Relaxed structures: Fd-3m Ge(111) on Cccm SrGa2Te4(010)

6 cells of Ge(111) on 1 of SrGa2Te4(010), with [1-21] along [100]; the film is strained by −2.4% and −3.0% in the plane and +1.6% along its normal. The learned potential PET-MAD placed the film on the substrate, for up to three pairs of terminations. DFT then relaxed up to 6 Å on each side of the interface, with the rest of the substrate held and the rest of the film rigid, and the same atoms of each slab alone.

The interface (Ga16Ge84H6Sr8Te32), relaxed in r2SCAN+rVV10:
146
Lattice="6.7235 0 0 0 11.715 0 0 0 60.48" pbc="T T F"
Sr 0.004 8.78 6.978
Te 1.479 5.846 7.113
Te 5.245 11.707 7.113
Ga 3.486 0.093 9.084
Te 1.787 2.076 9.104
Te 4.939 3.77 9.095
Ga 3.24 5.758 9.083
Ga 0.092 0.115 9.276
Ga 6.631 5.733 9.275
Te 4.923 7.804 9.313
Te 1.805 9.762 9.312
Te 5.052 0.011 11.22
Te 1.675 5.843 11.217
Sr 3.362 2.929 12.101
Sr 3.362 8.786 12.101
Te 1.757 0 12.992
Te 4.967 5.857 12.992
Ga 6.716 0 14.933
Ga 0.008 5.857 14.933
Te 5.043 2.04 15.021
Te 1.681 3.817 15.021
Te 1.681 7.897 15.021
Te 5.043 9.675 15.021
Ga 3.37 0 15.11
Ga 3.354 5.857 15.11
Te 1.605 0 17.05
Te 5.118 5.857 17.05
Sr 0 2.929 17.941
Sr 0 8.786 17.941
Te 5.118 0 18.832
Te 1.605 5.857 18.832
Ga 3.354 0 20.773
Ga 3.37 5.857 20.773
Ga 0.008 0 20.95
Te 1.681 2.04 20.861
Te 5.043 3.817 20.861
Ga 6.716 5.857 20.95
Te 5.043 7.897 20.861
Te 1.681 9.675 20.861
Te 4.967 0 22.89
Te 1.757 5.857 22.89
Sr 3.362 2.929 23.781
Sr 3.362 8.786 23.781
Te 4.992 5.893 24.759
Te 1.727 11.7 24.763
Te 5.019 1.96 26.505
Te 1.776 3.924 26.639
Ga 0.148 5.996 26.56
Ga 6.64 11.578 26.644
Te 1.748 8.012 26.749
Te 4.971 9.625 26.822
Ga 3.388 5.984 26.883
Ga 3.361 11.659 26.855
Te 1.563 0.26 28.777
Te 5.223 6.239 28.783
Sr 6.479 3.202 29.06
Ge 1.772 7.439 30.812
Ge 5.096 9.401 30.853
Ge 5.079 1.478 31.073
Ge 1.855 3.583 31.147
Ge 5.134 5.56 31.525
Ge 1.713 11.358 31.479
Ge 0.577 9.255 31.995
Ge 4.038 3.437 32.123
Ge 0.801 5.582 32.104
Ge 3.912 7.611 32.075
Ge 4.089 11.257 32.106
Ge 0.58 1.705 32.155
Ge 0.603 5.559 34.544
Ge 3.962 7.51 34.524
Ge 0.603 9.438 34.471
Ge 3.961 11.388 34.547
Ge 0.604 1.637 34.581
Ge 3.987 3.602 34.566
Ge 2.865 1.637 35.421
Ge 6.231 3.604 35.436
Ge 2.856 5.558 35.418
Ge 6.21 7.511 35.416
Ge 2.834 9.447 35.421
Ge 6.22 11.377 35.412
Ge 2.853 1.64 37.864
Ge 6.215 3.592 37.864
Ge 2.853 5.545 37.864
Ge 6.215 7.497 37.864
Ge 2.853 9.45 37.864
Ge 6.215 11.402 37.864
Ge 5.099 1.64 38.733
Ge 1.737 3.593 38.733
Ge 5.099 5.545 38.733
Ge 1.737 7.498 38.733
Ge 5.099 9.45 38.733
Ge 1.737 11.403 38.733
Ge 5.095 1.64 41.182
Ge 1.733 3.592 41.182
Ge 5.095 5.545 41.182
Ge 1.733 7.497 41.182
Ge 5.095 9.45 41.182
Ge 1.733 11.402 41.182
Ge 0.616 1.64 42.051
Ge 3.978 3.593 42.051
Ge 0.616 5.545 42.051
Ge 3.978 7.498 42.051
Ge 0.616 9.45 42.051
Ge 3.978 11.403 42.051
Ge 0.612 1.64 44.5
Ge 3.974 3.592 44.5
Ge 0.612 5.545 44.5
Ge 3.974 7.497 44.5
Ge 0.612 9.45 44.5
Ge 3.974 11.402 44.5
Ge 2.857 1.64 45.369
Ge 6.219 3.593 45.369
Ge 2.857 5.545 45.369
Ge 6.219 7.498 45.369
Ge 2.857 9.45 45.369
Ge 6.219 11.403 45.369
Ge 2.865 1.64 47.816
Ge 6.227 3.593 47.816
Ge 2.865 5.545 47.816
Ge 6.227 7.497 47.816
Ge 2.865 9.45 47.816
Ge 6.227 11.402 47.816
Ge 5.111 1.642 48.685
Ge 1.749 3.594 48.685
Ge 5.111 5.547 48.685
Ge 1.749 7.499 48.685
Ge 5.111 9.452 48.685
Ge 1.749 11.404 48.685
Ge 5.115 1.646 51.127
Ge 1.753 3.599 51.127
Ge 5.115 5.551 51.127
Ge 1.753 7.504 51.127
Ge 5.115 9.456 51.127
Ge 1.753 11.409 51.127
Ge 0.638 1.646 51.957
Ge 3.999 3.599 51.957
Ge 0.638 5.551 51.957
Ge 3.999 7.504 51.957
Ge 0.638 9.456 51.957
Ge 3.999 11.409 51.957
H 0.645 1.649 53.496
H 4.006 3.602 53.496
H 0.645 5.554 53.496
H 4.006 7.507 53.496
H 0.645 9.459 53.496
H 4.006 11.412 53.496

The strained slab of Fd-3m Ge(111) alone (Ge84H6), relaxed in r2SCAN+rVV10:
90
Lattice="6.7235 0 0 0 11.715 0 0 0 35.84" pbc="T T F"
Ge 5.086 1.656 6.597
Ge 5.085 5.564 6.591
Ge 1.724 7.513 6.596
Ge 1.724 11.421 6.592
Ge 1.726 3.611 7.604
Ge 5.088 9.467 7.604
Ge 0.526 1.511 7.801
Ge 4.145 3.612 7.795
Ge 0.522 5.708 7.802
Ge 3.887 7.369 7.801
Ge 0.783 9.469 7.795
Ge 3.885 11.565 7.802
Ge 0.6 1.659 10.273
Ge 3.964 3.614 10.267
Ge 0.6 5.569 10.274
Ge 3.962 7.516 10.273
Ge 0.602 9.471 10.267
Ge 3.961 11.427 10.274
Ge 2.844 1.67 11.161
Ge 6.218 3.614 11.159
Ge 2.844 5.558 11.161
Ge 6.206 7.527 11.162
Ge 2.857 9.471 11.16
Ge 6.206 11.415 11.161
Ge 2.855 1.665 13.604
Ge 6.217 3.618 13.604
Ge 2.855 5.57 13.604
Ge 6.217 7.523 13.604
Ge 2.855 9.475 13.604
Ge 6.217 11.428 13.604
Ge 5.1 1.665 14.473
Ge 1.738 3.618 14.473
Ge 5.1 5.57 14.473
Ge 1.738 7.523 14.473
Ge 5.1 9.475 14.473
Ge 1.738 11.428 14.473
Ge 5.096 1.665 16.922
Ge 1.734 3.618 16.922
Ge 5.096 5.57 16.922
Ge 1.734 7.523 16.922
Ge 5.096 9.475 16.922
Ge 1.734 11.428 16.922
Ge 0.618 1.665 17.791
Ge 3.979 3.618 17.791
Ge 0.618 5.57 17.791
Ge 3.979 7.523 17.791
Ge 0.618 9.475 17.791
Ge 3.979 11.428 17.791
Ge 0.614 1.665 20.24
Ge 3.975 3.618 20.24
Ge 0.614 5.57 20.24
Ge 3.975 7.523 20.24
Ge 0.614 9.475 20.24
Ge 3.975 11.428 20.24
Ge 2.859 1.665 21.109
Ge 6.221 3.618 21.109
Ge 2.859 5.57 21.109
Ge 6.221 7.523 21.109
Ge 2.859 9.475 21.109
Ge 6.221 11.428 21.109
Ge 2.867 1.665 23.556
Ge 6.228 3.618 23.556
Ge 2.867 5.57 23.556
Ge 6.228 7.523 23.556
Ge 2.867 9.475 23.556
Ge 6.228 11.428 23.556
Ge 5.112 1.667 24.425
Ge 1.75 3.619 24.425
Ge 5.112 5.572 24.425
Ge 1.75 7.525 24.425
Ge 5.112 9.477 24.425
Ge 1.75 11.43 24.425
Ge 5.116 1.671 26.867
Ge 1.754 3.624 26.867
Ge 5.116 5.576 26.867
Ge 1.754 7.529 26.867
Ge 5.116 9.481 26.867
Ge 1.754 11.434 26.867
Ge 0.639 1.672 27.697
Ge 4.001 3.624 27.697
Ge 0.639 5.577 27.697
Ge 4.001 7.529 27.697
Ge 0.639 9.482 27.697
Ge 4.001 11.434 27.697
H 0.646 1.675 29.236
H 4.008 3.627 29.236
H 0.646 5.58 29.236
H 4.008 7.532 29.236
H 0.646 9.485 29.236
H 4.008 11.437 29.236
